Cubic FrCsAgGaCl6 from first principles

FrCsAgGaCl6 was modelled from Fr2AgInCl6 (Fm-3m; itself a constructed crystal) by replacing 50% of the Fr by Cs in an ordered pattern, then replacing In by Ga.

How was it computed?
Our DFT code relaxed the cell in r2SCAN, with our DFT code's soft PAW datasets, plane waves to 500 eV, Gaussian smearing of 0.02 eV. That geometry also served for the hybrid HSE06 (our DFT code). A copy was also relaxed with PBEsol (VASP).

Computing times, on virtual CPUs of a shared AMD EPYC server
Method | k-points | One run
r2SCAN (our DFT code) | 4×4×4 | 37 s on 1 CPU
PBEsol (VASP) | 4×4×4 | not given
r2SCAN+rVV10+SOC (our DFT code) | 4×4×4 | 45 s on 2 CPUs
HSE06 (our DFT code) | 2×2×2 | 47 s on 1 CPU
N12-SX (VASP) | 2×2×2 | not given
One run is the wall time to compute the 10-atom cell from scratch, at fixed geometry with those k-points, plus any analysis of its bands, orbitals and charges, which differs between methods.

Where are the atoms?
The crystal is cubic (F-43m). Its primitive cell in extended XYZ format, in Å:
10
Lattice="0 5.1582 5.1582 5.1582 0 5.1582 5.1582 5.1582 0" pbc="T T T"
Cl 2.757 5.158 5.158
Cl 7.559 5.158 5.158
Cl 5.158 2.757 5.158
Cl 5.158 7.559 5.158
Cl 5.158 5.158 2.757
Cl 5.158 5.158 7.559
Ag 0 0 0
Ga 5.158 5.158 5.158
Cs 2.579 2.579 2.579
Fr 7.737 7.737 7.737

Ga has 6 Cl at 2.40 Å; Ag has 6 Cl at 2.76 Å.

What does the calculation predict?
Property | r2SCAN | HSE06 | PBEsol
Band gap (eV) | 1.54 | 2.40 | 0.74
Formation energy (eV/atom) | −1.614 | n/a | −1.396
Volume per atom (Å³) | 27.45 | n/a | 26.28
Mean static permittivity | 9.7 | n/a | n/a
Bulk modulus (GPa) | n/a | n/a | 34
Harmonic-mean electron mass (m_e) | 0.294 | n/a | 0.250

In r2SCAN the gap is direct; the valence edge is mainly Cl p and Ag d; the conduction edge is mainly Ag s and Ga s.

What is known of its stability?
At 0 K, r2SCAN finds no imaginary vibration at the zone centre.